Relaxed structures from a DFT study of interstitial H near the interface of Hf0.5Zr0.5O2/SiO2 on Si(001)

They can include metastable forms and reference structures, such as a clean host or a free molecule. Learned potentials proposed many of the starting structures, and made any amorphous part.

A periodic cell (H5Hf17O130Si122Zr16, charge +1), relaxed in r2SCAN:
290
Lattice="10.8885 0 0 0 10.8885 0 1.0861 -0.355 38.0228" pbc="T T T"
O 2.855 2.716 0.128
O 8.32 8.086 0.177
Si 4.034 3.841 0.299
Si 9.453 9.253 0.26
Si 1.605 1.71 0.442
Si 2.003 7.049 0.391
Si 4.107 9.377 0.425
Si 7.194 6.961 0.518
Si 7.498 1.776 0.606
Si 9.172 3.555 0.622
Si 0.239 8.146 1.548
Si 2.837 0.037 1.632
Si 8.487 0 1.73
Si 5.669 2.775 1.677
Si 3.028 5.455 1.724
Si 8.309 5.373 1.807
Si 5.633 8.191 1.758
Si 0.106 2.752 1.859
Si 4.271 1.369 2.996
Si 9.785 6.788 3.005
Si 1.53 9.523 3.011
Si 1.561 4.151 3.078
Si 4.343 6.794 3.137
Si 7.035 9.563 3.064
Si 9.789 1.283 3.203
Si 6.928 4.098 3.175
Si 5.633 0.021 4.399
Si 2.927 2.734 4.388
Si 8.353 2.697 4.45
Si 0.217 5.485 4.448
Si 2.913 8.18 4.396
Si 8.406 8.157 4.381
Si 5.646 5.463 4.547
Si 0.261 10.83 4.507
Si 1.608 1.368 5.802
Si 6.985 1.358 5.795
Si 4.252 4.076 5.813
Si 9.736 4.086 5.783
Si 1.57 6.839 5.793
Si 7.059 6.831 5.818
Si 4.286 9.536 5.774
Si 9.736 9.492 5.807
Si 8.365 -0.008 7.126
Si 0.216 2.726 7.144
Si 5.639 2.727 7.149
Si 2.912 5.467 7.146
Si 5.664 8.188 7.15
Si 2.955 0.014 7.171
Si 8.396 5.445 7.173
Si 0.208 8.155 7.174
Si 4.317 1.377 8.535
Si 9.719 1.358 8.488
Si 1.564 4.113 8.505
Si 7.001 4.08 8.509
Si 4.296 6.806 8.504
Si 9.746 6.804 8.549
Si 1.572 9.526 8.51
Si 7.03 9.545 8.517
Si 11.06 -0.023 9.841
Si 2.958 2.782 9.849
Si 5.697 0.025 9.881
Si 8.35 2.706 9.863
Si 5.652 5.445 9.873
Si 11.101 5.442 9.898
Si 2.953 8.178 9.867
Si 8.371 8.177 9.89
Si 1.564 1.379 11.087
Si 9.685 4.084 11.209
Si 1.587 6.822 11.232
Si 6.992 6.817 11.235
Si 4.355 9.536 11.208
Si 7.032 1.359 11.301
Si 4.321 4.104 11.285
Si 9.709 9.537 11.282
Si 2.97 0.085 12.415
Si 11.062 2.655 12.446
Si 2.969 5.516 12.616
Si 8.343 5.464 12.589
Si 5.684 8.186 12.641
Si 11.114 8.176 12.596
Si 8.335 -0.036 12.713
Si 5.683 2.731 12.672
Si 1.532 4.041 13.719
Si 1.672 9.61 13.766
Si 4.286 1.311 13.942
Si 9.789 1.328 13.949
Si 9.736 6.818 13.95
Si 7.018 4.126 14.044
Si 4.257 6.924 14.055
Si 7.003 9.486 14.168
Si 2.631 2.518 15.07
Si 10.947 5.186 15.084
Si 0.566 0.192 15.184
Si 8.736 2.98 15.204
Si 3.286 8.774 15.235
Si 5.853 5.776 15.318
Si 5.098 10.403 15.258
Si 8.239 7.853 15.473
O 1.576 1.398 15.635
O 9.857 4.088 15.709
O 7.063 6.769 15.796
H 0.858 5.815 16.159
O 3.074 3.34 16.406
O 8.175 2.216 16.541
O 11.21 10.258 16.592
H 5.371 -0.052 16.66
O 5.094 5.426 16.723
O 2.5 8.65 16.708
O 8.909 8.125 16.965
Si 1.295 9.362 17.549
Si 2.594 3.392 17.945
O 6.486 3.608 17.93
Si 7.858 2.757 18.027
O 10.025 5.929 17.965
O 1.068 3.983 18.065
Si 5.295 4.682 18.128
Si 9.792 7.519 18.189
O 11.232 8.25 18.244
O 9.227 3.495 18.542
O 2.672 1.907 18.561
O 3.818 4.22 18.649
Si 10.509 4.519 18.617
O 1.976 10.256 18.721
O 7.439 1.554 18.999
O 5.895 5.632 19.305
Si 2.068 0.772 19.515
O 9.023 7.731 19.64
O 11.455 1.282 19.897
O 6.641 10.126 19.99
O 10.752 4.802 20.192
Si 7.526 0.586 20.267
O 9.117 0.265 20.444
Si 6.351 5.253 20.806
O 2.938 0.625 20.873
Si 10.378 1.048 21.049
O 7.818 4.65 21.09
Si 9.233 8.027 21.221
Hf 5.997 8.846 21.311
O 5.301 4.187 21.471
O 6.322 6.715 21.531
O 10.408 9.001 21.554
O 7.094 1.251 21.672
O 3.284 5.793 21.728
Zr 9.726 4.488 21.776
O 10.013 2.435 21.879
O 4.146 8.285 21.958
O 7.87 8.598 22.016
O 9.402 6.647 22.133
O 2.866 3.185 22.199
Si 3.916 4.396 22.242
O 1.548 7.691 22.227
O 11.026 0.323 22.356
Si 3.029 7.214 22.434
O 5.436 10.305 22.603
Hf 3.157 1.084 22.767
O 11.304 4.791 23.13
Zr 0.704 9.291 23.131
Zr 7.578 6.655 23.322
O 2.6 10.021 23.301
Hf 6.603 0.895 23.556
O 4.905 1.968 23.596
O 1.605 1.843 23.75
O 3.866 4.604 23.911
O 8.864 4.914 23.942
O 6.463 5.035 23.882
Hf 10.444 1.583 23.96
O 8.427 2.02 24.035
O 3.353 7.225 24.106
O 5.886 7.633 24.111
Hf 1.854 3.852 24.195
Zr 4.454 9.231 24.16
Zr 10.468 6.122 24.613
O 11.486 7.934 24.726
O 10.653 -0.203 24.804
O 8.712 7.538 24.767
O 6.25 10.198 24.926
Hf 5.046 5.962 25.049
O 3.725 0.359 25.135
Zr 7.554 3.665 25.076
O 11.005 3.081 25.303
O 1.392 5.536 25.414
O 6.594 1.731 25.572
Zr 4.549 2.264 25.739
O 2.701 3.048 25.944
O 5.614 4.074 26.024
Hf 2.143 7.353 26.056
O 3.73 8.786 26.091
O 6.73 6.322 26.385
O 9.821 6.059 26.512
O 8.615 9.834 26.52
O 3.753 6.086 26.583
Zr 6.829 -0.179 26.8
Hf 8.307 7.672 26.753
Hf 10.537 10.432 26.844
O 1.474 0.795 26.94
O 8.03 3.776 26.998
O 1.331 9.163 26.951
Zr 3.062 10.504 26.964
O 9.951 1.479 27.168
Hf 0.936 2.718 27.188
O 4.742 0.958 27.403
O 6.556 8.844 27.617
O 10.026 8.069 27.918
Zr 6.553 4.988 27.974
O 1.741 6.783 28.064
O 7.311 1.182 28.268
O 10.427 3.972 28.285
O 2.267 3.747 28.377
Hf 8.899 2.557 28.483
O 4.915 3.738 28.537
Zr 3.367 5.462 28.55
Hf 10.139 5.975 28.539
O 8.178 6.188 28.571
O 5.228 6.447 28.916
O 2.806 9.687 28.982
O 10.621 10.368 28.968
Zr 0.852 8.581 29.059
Zr 5.602 1.928 29.242
O 0.889 1.886 29.445
Hf 5.789 8.373 29.449
O 7.299 3.491 29.517
O 5.43 10.5 29.715
O 3.724 1.515 29.947
O 11 6.997 30.144
Hf 2.341 2.964 30.27
O 9.278 2.002 30.43
O 2.866 5.101 30.442
O 7.379 8.166 30.459
Hf 3.64 10.38 30.613
Zr 10.905 0.507 30.706
O 9.486 4.808 31.005
O 4.456 8.501 30.991
O 0.904 9.379 31.002
H 8.985 5.62 31.241
O 5.817 2.495 31.343
Zr 7.849 3.147 31.544
O 1.968 0.862 31.69
O 1.003 3.662 31.714
Si 7.72 8.327 32.03
O 3.48 3.351 32.147
Si 10.611 4.473 32.201
O 7.107 4.956 32.156
O 9.153 7.663 32.249
Hf 11.171 7.857 32.22
O 2.399 7.221 32.321
O 9.878 0.119 32.405
O 7.527 9.87 32.431
Si 4.803 2.577 32.622
Zr 2.565 5.185 32.572
O 7.739 1.62 32.764
O 11.253 5.813 32.773
O 3.195 9.823 32.783
O 6.492 7.564 32.866
O 4.257 1.087 32.98
O 4.719 5.922 33.021
Hf 4.07 7.962 33.038
Si 8.41 0.187 33.073
Si 2.736 0.458 33.092
O 9.762 3.551 33.234
Si 6.367 5.915 33.203
O 5.428 3.304 33.938
O 11.109 8.725 33.985
O 1.908 0.765 34.404
O 2.45 5.202 34.521
O 7.167 5.79 34.613
O 8.255 0.018 34.687
Si 9.976 3.402 34.911
O 3.417 7.616 34.882
O 11.511 2.862 35.197
O 9.227 7.437 35.316
O 3.481 2.52 35.405
O 8.775 2.462 35.385
O 9.613 4.886 35.418
Si 10.712 8.135 35.438
Si 5.107 2.781 35.48
Si 2.437 6.471 35.537
O 6.183 1.544 35.604
Si 1.959 1.924 35.557
Si 8.457 6.037 35.595
Si 7.789 1.2 35.696
O 11.809 6.991 35.756
O 5.444 3.795 36.705
O 10.781 9.215 36.671
O 1.882 1.223 37.007
O 2.846 5.912 36.998
O 7.829 5.993 37.083
O 8.116 0.75 37.193
H 5.84 9.593 37.234
H 10.73 3.615 37.307
O 4.111 7.888 37.959

A periodic cell (H5Hf17O130Si122Zr16, charge +1), relaxed in r2SCAN:
290
Lattice="10.8885 0 0 0 10.8885 0 1.0861 -0.355 38.0228" pbc="T T T"
O 2.852 2.728 0.119
O 8.306 8.09 0.157
Si 9.432 9.265 0.233
Si 4.026 3.857 0.294
Si 1.597 1.729 0.427
Si 1.978 7.067 0.397
Si 4.095 9.38 0.416
Si 7.193 6.959 0.521
Si 7.5 1.807 0.598
Si 9.175 3.58 0.614
Si 0.221 8.171 1.544
Si 2.828 0.049 1.618
Si 8.476 0.014 1.712
Si 5.663 2.791 1.669
Si 3.015 5.469 1.718
Si 5.625 8.195 1.748
Si 8.311 5.386 1.816
Si 0.101 2.765 1.853
Si 4.266 1.38 2.986
Si 9.781 6.805 3.007
Si 1.521 9.541 3.005
Si 1.556 4.16 3.075
Si 4.334 6.804 3.132
Si 7.028 9.573 3.052
Si 9.781 1.292 3.192
Si 6.922 4.108 3.174
Si 5.627 0.03 4.391
Si 2.923 2.742 4.383
Si 8.347 2.704 4.444
Si 0.213 5.497 4.446
Si 2.904 8.192 4.389
Si 8.397 8.171 4.379
Si 5.638 5.473 4.544
Si 0.253 10.844 4.503
Si 1.602 1.379 5.799
Si 6.979 1.365 5.791
Si 4.246 4.084 5.81
Si 9.73 4.095 5.778
Si 1.565 6.85 5.792
Si 7.052 6.842 5.815
Si 4.279 9.546 5.768
Si 9.73 9.503 5.804
Si 8.359 0.001 7.124
Si 0.21 2.736 7.141
Si 5.634 2.734 7.147
Si 2.907 5.476 7.145
Si 5.656 8.197 7.147
Si 2.948 0.023 7.168
Si 8.389 5.453 7.17
Si 11.09 8.164 7.172
Si 4.312 1.383 8.534
Si 9.714 1.367 8.486
Si 1.558 4.121 8.504
Si 6.996 4.087 8.507
Si 4.291 6.814 8.503
Si 9.741 6.812 8.547
Si 1.567 9.533 8.509
Si 7.024 9.552 8.516
Si 11.054 -0.015 9.841
Si 2.953 2.789 9.848
Si 5.691 0.031 9.882
Si 8.345 2.713 9.863
Si 11.095 5.449 9.898
Si 5.647 5.451 9.873
Si 2.948 8.185 9.868
Si 8.365 8.182 9.89
Si 1.56 1.385 11.087
Si 9.681 4.089 11.21
Si 1.582 6.827 11.232
Si 6.987 6.821 11.236
Si 4.35 9.54 11.21
Si 7.026 1.365 11.301
Si 4.316 4.11 11.286
Si 9.704 9.543 11.281
Si 2.964 0.09 12.417
Si 11.059 2.661 12.449
Si 2.964 5.52 12.619
Si 8.338 5.468 12.591
Si 5.678 8.188 12.645
Si 11.108 8.182 12.595
Si 8.329 -0.031 12.713
Si 5.677 2.735 12.673
Si 1.529 4.046 13.726
Si 1.667 9.614 13.767
Si 4.28 1.315 13.945
Si 9.785 1.332 13.949
Si 7.013 4.128 14.047
Si 9.732 6.823 13.95
Si 4.253 6.924 14.062
Si 6.999 9.49 14.171
Si 2.627 2.521 15.078
Si 10.94 5.191 15.088
Si 0.561 0.194 15.187
Si 8.731 2.981 15.207
Si 3.279 8.776 15.239
Si 5.85 5.775 15.327
Si 5.092 10.406 15.26
Si 8.237 7.856 15.475
O 1.57 1.401 15.638
O 9.849 4.094 15.71
O 7.059 6.773 15.793
H 0.847 5.821 16.167
O 3.072 3.338 16.416
O 8.174 2.212 16.543
O 11.203 10.259 16.593
H 5.364 -0.048 16.662
O 5.107 5.422 16.739
O 2.49 8.649 16.709
O 8.906 8.119 16.968
Si 1.288 9.365 17.553
O 6.481 3.584 17.942
Si 7.861 2.744 18.034
Si 2.595 3.392 17.958
O 10.026 5.93 17.99
O 1.069 3.985 18.076
Si 5.303 4.672 18.143
Si 9.785 7.521 18.2
O 11.223 8.258 18.254
O 9.228 3.491 18.541
O 2.675 1.909 18.578
Si 10.508 4.514 18.633
O 3.821 4.221 18.658
O 1.976 10.259 18.719
O 7.456 1.533 19.001
O 5.914 5.61 19.322
Si 2.07 0.769 19.526
O 9.005 7.741 19.644
O 0.568 1.278 19.908
O 6.653 10.107 20.002
O 10.753 4.782 20.209
Si 7.531 0.573 20.277
O 9.122 0.259 20.469
Si 6.371 5.227 20.825
O 2.938 0.608 20.884
Si 10.389 1.037 21.067
O 7.831 4.605 21.106
Si 9.213 8.017 21.23
Hf 6.003 8.824 21.32
O 5.306 4.17 21.483
O 6.349 6.694 21.544
O 10.396 8.979 21.57
O 7.084 1.238 21.676
O 3.282 5.77 21.724
Zr 9.742 4.49 21.808
O 10.033 2.424 21.908
O 4.156 8.256 21.975
O 7.866 8.599 22.049
O 9.365 6.628 22.121
O 2.866 3.162 22.207
Si 3.915 4.375 22.243
O 1.558 7.685 22.206
O 11.043 0.3 22.365
Si 3.029 7.189 22.434
O 5.425 10.287 22.608
Hf 3.154 1.057 22.783
Zr 0.695 9.245 23.141
O 11.314 4.806 23.172
O 2.589 9.992 23.315
Zr 7.59 6.643 23.356
Hf 6.597 0.87 23.56
O 4.904 1.949 23.61
O 1.608 1.826 23.771
O 3.863 4.591 23.91
O 6.47 5.018 23.889
Hf 10.445 1.566 23.962
O 8.424 1.988 24.041
O 8.869 4.883 23.971
O 3.343 7.197 24.11
O 5.885 7.612 24.124
Hf 1.861 3.835 24.206
Zr 4.449 9.204 24.161
O 11.481 7.855 24.728
Zr 10.445 6.042 24.752
O 8.725 7.474 24.834
O 10.634 10.654 24.795
O 6.264 10.163 24.926
O 3.731 0.33 25.13
Zr 7.539 3.63 25.078
Hf 5.044 5.937 25.052
O 11 3.081 25.301
O 1.397 5.484 25.5
O 6.593 1.693 25.584
Zr 4.55 2.222 25.763
O 2.708 3.024 25.954
O 5.601 4.039 26.019
Hf 2.147 7.325 26.064
O 3.715 8.763 26.091
O 6.71 6.29 26.403
O 9.794 6.004 26.648
O 3.762 6.053 26.589
O 8.636 9.761 26.583
Zr 6.839 -0.228 26.8
Hf 8.31 7.598 26.826
Hf 10.541 10.449 26.829
O 1.473 0.787 26.93
O 1.283 9.131 26.942
O 8.01 3.754 26.996
Zr 3.051 10.48 26.963
O 9.948 1.474 27.131
Hf 0.939 2.725 27.189
O 4.737 0.899 27.414
O 6.529 8.817 27.644
Zr 6.51 4.931 27.971
O 1.828 6.838 28.113
O 9.973 7.944 28.086
O 7.305 1.138 28.263
O 10.414 3.928 28.28
O 2.257 3.759 28.387
Hf 8.893 2.518 28.467
O 4.908 3.677 28.553
Zr 3.348 5.474 28.564
O 8.063 6.166 28.631
Hf 9.998 5.878 28.769
O 5.2 6.422 28.935
Zr 0.834 8.536 29.042
O 2.817 9.665 28.956
O 10.624 10.341 28.954
Zr 5.619 1.878 29.274
O 0.932 1.865 29.432
O 7.311 3.462 29.506
Hf 5.746 8.342 29.453
O 5.419 10.464 29.76
O 3.736 1.482 29.96
O 11.016 6.983 30.236
Hf 2.374 2.953 30.269
O 9.288 1.908 30.377
O 2.871 5.099 30.469
O 7.337 8.139 30.494
Hf 3.599 10.352 30.613
Zr 10.917 0.512 30.673
O 9.543 4.723 30.865
O 4.428 8.468 31.017
O 0.976 9.359 30.984
O 5.854 2.5 31.345
Zr 7.928 3.216 31.509
O 2.003 0.838 31.689
O 1.055 3.615 31.738
H 8.975 6.617 31.744
Si 10.601 4.454 32.051
Si 7.631 8.31 32.052
O 3.511 3.333 32.151
O 7.092 4.976 32.164
O 9.063 7.461 32.236
Hf 11.341 7.822 32.202
O 9.968 0.154 32.427
O 2.403 7.208 32.361
O 7.682 9.827 32.47
Si 4.844 2.567 32.619
Zr 2.547 5.123 32.585
O 7.796 1.628 32.697
O 11.26 5.776 32.7
O 3.207 9.813 32.821
O 6.446 7.57 32.929
O 4.29 1.083 33
O 4.693 5.91 33.047
Si 8.495 0.23 33.07
Si 2.765 0.463 33.099
Hf 4.088 7.959 33.074
O 9.76 3.571 33.159
Si 6.33 5.877 33.234
O 5.446 3.319 33.937
O 10.973 8.71 33.919
O 1.922 0.777 34.4
O 2.43 5.207 34.533
O 7.126 5.774 34.642
O 8.279 0.061 34.676
Si 9.977 3.43 34.83
O 3.4 7.621 34.901
O 11.505 2.881 35.153
O 8.768 2.509 35.333
O 9.161 7.444 35.309
O 3.48 2.545 35.393
O 9.616 4.909 35.361
Si 10.646 8.141 35.403
Si 1.953 1.951 35.537
Si 5.108 2.798 35.476
Si 2.399 6.481 35.537
O 6.188 1.563 35.6
Si 8.437 6.02 35.596
Si 7.8 1.244 35.677
O 11.769 7.015 35.687
O 10.744 9.22 36.636
O 5.438 3.814 36.7
O 1.868 1.261 36.993
O 2.773 5.936 37.01
O 7.842 5.954 37.095
O 8.14 0.8 37.172
H 5.828 9.593 37.222
H 10.724 3.64 37.295
O 4.099 7.89 37.949

A periodic cell (H5Hf17O130Si122Zr16, charge +1), relaxed in r2SCAN:
290
Lattice="10.8885 0 0 0 10.8885 0 1.0861 -0.355 38.0228" pbc="T T T"
O 2.816 2.731 0.114
O 8.273 8.098 0.181
Si 3.993 3.858 0.29
Si 9.403 9.267 0.267
Si 1.554 1.739 0.42
Si 1.936 7.034 0.42
Si 4.045 9.356 0.404
Si 7.151 6.969 0.524
Si 7.474 1.795 0.553
Si 9.144 3.579 0.6
Si 2.787 0.043 1.597
Si 5.639 2.779 1.641
Si 0.19 8.16 1.559
Si 8.439 0.022 1.714
Si 2.991 5.456 1.737
Si 8.274 5.382 1.801
Si 5.586 8.201 1.752
Si 0.065 2.769 1.854
Si 4.234 1.374 2.963
Si 9.743 6.796 3.006
Si 1.493 9.539 3.002
Si 1.523 4.154 3.081
Si 4.306 6.804 3.137
Si 6.993 9.578 3.051
Si 9.748 1.295 3.191
Si 6.891 4.099 3.156
Si 5.594 0.035 4.384
Si 2.898 2.735 4.374
Si 8.317 2.708 4.439
Si 0.182 5.496 4.445
Si 2.877 8.195 4.388
Si 8.366 8.172 4.372
Si 5.616 5.467 4.535
Si 0.224 10.845 4.496
Si 1.577 1.377 5.792
Si 6.95 1.369 5.783
Si 4.221 4.082 5.8
Si 9.702 4.096 5.775
Si 7.026 6.839 5.807
Si 1.537 6.852 5.786
Si 4.253 9.548 5.764
Si 9.703 9.503 5.795
Si 8.334 0.005 7.113
Si 5.61 2.738 7.139
Si 11.077 2.738 7.133
Si 2.885 5.478 7.133
Si 5.634 8.199 7.138
Si 2.925 0.025 7.162
Si 8.367 5.457 7.165
Si 11.066 8.168 7.165
Si 4.291 1.386 8.526
Si 9.692 1.37 8.476
Si 1.538 4.124 8.492
Si 6.974 4.091 8.499
Si 4.269 6.816 8.492
Si 9.72 6.816 8.54
Si 1.545 9.536 8.502
Si 7.003 9.555 8.504
Si 11.035 -0.009 9.83
Si 2.935 2.796 9.836
Si 5.675 0.034 9.871
Si 8.327 2.719 9.852
Si 5.629 5.458 9.863
Si 11.08 5.456 9.887
Si 2.93 8.19 9.858
Si 8.347 8.19 9.879
Si 1.544 1.392 11.073
Si 9.666 4.097 11.196
Si 1.567 6.833 11.223
Si 6.971 6.829 11.224
Si 4.336 9.544 11.2
Si 7.011 1.37 11.289
Si 4.3 4.116 11.273
Si 9.687 9.55 11.27
Si 2.953 0.1 12.4
Si 11.045 2.67 12.432
Si 2.953 5.528 12.607
Si 8.329 5.482 12.575
Si 5.668 8.193 12.637
Si 11.095 8.192 12.583
Si 8.316 -0.022 12.703
Si 5.664 2.743 12.658
Si 1.515 4.055 13.709
Si 1.659 9.624 13.749
Si 4.269 1.324 13.93
Si 9.776 1.341 13.933
Si 9.72 6.836 13.94
Si 7.006 4.138 14.025
Si 4.247 6.923 14.055
Si 6.989 9.498 14.163
Si 2.616 2.534 15.059
Si 10.932 5.204 15.072
Si 0.555 0.207 15.168
Si 8.726 2.997 15.184
Si 3.274 8.78 15.213
Si 5.08 10.414 15.245
Si 5.852 5.776 15.318
Si 8.23 7.868 15.472
O 1.562 1.414 15.628
O 9.84 4.108 15.695
O 7.053 6.782 15.786
H 0.837 5.834 16.152
O 3.067 3.366 16.389
O 8.164 2.232 16.518
H 5.346 -0.042 16.649
O 11.196 10.263 16.57
O 5.133 5.398 16.735
O 2.484 8.647 16.682
O 8.896 8.129 16.969
Si 1.285 9.367 17.521
Si 2.594 3.413 17.93
Si 7.876 2.738 18.02
O 6.478 3.552 17.983
O 10.016 5.942 17.99
O 1.072 4.011 18.056
Si 5.314 4.661 18.145
Si 9.787 7.535 18.194
O 11.229 8.263 18.233
O 2.66 1.921 18.53
O 9.237 3.498 18.524
O 3.823 4.223 18.648
Si 10.51 4.527 18.619
O 1.978 10.266 18.682
O 7.528 1.492 18.963
O 5.928 5.608 19.317
Si 2.066 0.779 19.476
O 9.041 7.774 19.654
O 11.453 1.276 19.88
O 6.683 10.104 20
O 10.763 4.785 20.198
Si 7.557 0.572 20.267
O 9.138 0.249 20.527
O 2.952 0.624 20.823
Si 6.395 5.228 20.818
Si 10.421 1.04 21.072
O 7.856 4.608 21.105
Si 9.249 8.034 21.241
Hf 6.028 8.82 21.314
O 5.327 4.174 21.478
O 6.375 6.694 21.536
O 7.072 1.284 21.632
O 10.422 8.994 21.625
O 3.306 5.791 21.717
Zr 9.768 4.494 21.805
O 10.071 2.429 21.909
O 4.174 8.273 21.962
O 7.892 8.6 22.05
O 9.402 6.634 22.115
O 2.875 3.182 22.169
Si 3.93 4.388 22.224
O 1.58 7.689 22.26
O 11.123 0.322 22.357
Si 3.061 7.204 22.443
O 5.458 10.294 22.586
Hf 3.157 1.082 22.71
O 11.342 4.812 23.167
Zr 0.744 9.276 23.176
Zr 7.626 6.655 23.345
O 2.649 10.031 23.322
Hf 6.61 0.897 23.514
O 4.878 1.922 23.602
O 1.659 1.84 23.775
O 3.89 4.592 23.893
O 6.507 5.032 23.882
Hf 10.489 1.575 23.965
O 8.463 1.98 24.029
O 8.909 4.899 23.97
O 3.394 7.208 24.112
O 5.924 7.631 24.102
Hf 1.889 3.85 24.207
Zr 4.501 9.226 24.169
Zr 10.493 6.079 24.731
O 10.715 -0.217 24.811
O 8.768 7.491 24.818
O 11.528 7.915 24.799
O 6.349 10.189 24.876
Hf 5.073 5.952 25.033
Zr 7.582 3.643 25.069
O 3.805 0.289 25.223
O 11.035 3.069 25.302
O 6.615 1.721 25.542
O 1.429 5.505 25.477
Zr 4.57 2.245 25.765
O 2.733 3.039 25.958
O 5.642 4.054 25.997
Hf 2.208 7.326 26.097
O 3.789 8.742 26.105
O 6.725 6.351 26.401
O 3.799 6.026 26.571
O 9.818 6.023 26.623
O 8.722 9.736 26.606
Zr 6.981 -0.147 26.722
Hf 8.38 7.581 26.815
Hf 10.646 10.439 26.859
O 1.58 0.767 27.015
O 8.036 3.785 26.985
Zr 3.191 10.472 27.018
O 9.993 1.449 27.14
O 1.43 9.145 27.073
Hf 0.967 2.696 27.199
O 4.784 0.981 27.445
O 6.452 8.964 27.584
Zr 6.545 4.966 27.949
O 1.869 6.798 28.096
O 10.034 7.921 28.104
O 7.338 1.207 28.204
O 10.443 3.934 28.24
O 2.255 3.712 28.404
Hf 8.934 2.528 28.488
O 4.925 3.779 28.526
Zr 3.376 5.407 28.553
O 8.091 6.199 28.611
Hf 10.024 5.853 28.789
O 5.155 6.524 28.909
O 10.661 10.312 28.938
Zr 0.863 8.463 29.083
O 3.425 9.418 29.085
Hf 5.498 8.46 29.211
Zr 5.663 1.927 29.275
O 0.842 1.877 29.448
O 7.319 3.498 29.477
O 5.564 -0.12 29.899
O 3.687 1.551 29.928
O 11.107 6.901 30.2
Hf 2.274 2.965 30.313
O 9.235 1.904 30.377
O 7.097 8.247 30.36
O 2.874 5.092 30.45
Zr 10.834 0.468 30.674
Hf 3.785 10.562 30.727
O 9.534 4.724 30.808
O 0.969 9.372 30.947
H 8.799 7.481 31.182
O 5.807 2.59 31.328
O 4.954 8.858 31.427
Zr 7.893 3.329 31.515
O 1.895 0.91 31.688
O 1.005 3.727 31.76
Si 6.635 8.745 31.813
O 9.157 7.882 31.981
Si 10.547 4.573 32.054
O 7.014 5.053 32.148
O 3.436 3.368 32.179
Hf 11.121 7.917 32.22
O 9.719 -0.008 32.3
O 2.437 7.267 32.286
O 7.152 10.137 32.348
Si 4.786 2.608 32.592
Zr 2.505 5.21 32.565
O 7.793 1.773 32.717
O 11.219 5.881 32.714
O 4.212 1.074 32.84
O 3.076 9.844 32.828
Si 8.275 0.257 32.975
O 6.404 7.677 33.031
Si 2.654 0.494 33.086
O 4.658 5.99 33.099
O 9.705 3.68 33.155
Si 6.316 5.998 33.228
Hf 3.939 7.989 33.257
O 5.392 3.296 33.93
O 11.053 8.711 34.014
O 1.858 0.825 34.403
O 2.355 5.238 34.526
O 8.149 0.056 34.592
O 7.09 5.809 34.637
Si 9.92 3.468 34.821
O 3.248 7.647 35.038
O 11.455 2.928 35.144
O 8.745 2.492 35.298
O 9.124 7.477 35.321
O 3.436 2.558 35.385
O 9.547 4.923 35.401
Si 1.897 2.001 35.54
Si 5.065 2.808 35.475
Si 10.617 8.141 35.461
Si 7.757 1.237 35.634
O 6.144 1.576 35.612
Si 8.387 6.061 35.599
Si 2.282 6.438 35.609
O 11.66 6.955 35.821
O 5.39 3.829 36.697
O 10.721 9.236 36.679
O 1.812 1.301 36.991
O 8.133 0.781 37.122
O 2.714 5.864 37.053
O 7.778 5.998 37.096
H 5.77 9.555 37.2
H 10.714 3.645 37.292
O 4.058 7.849 37.954
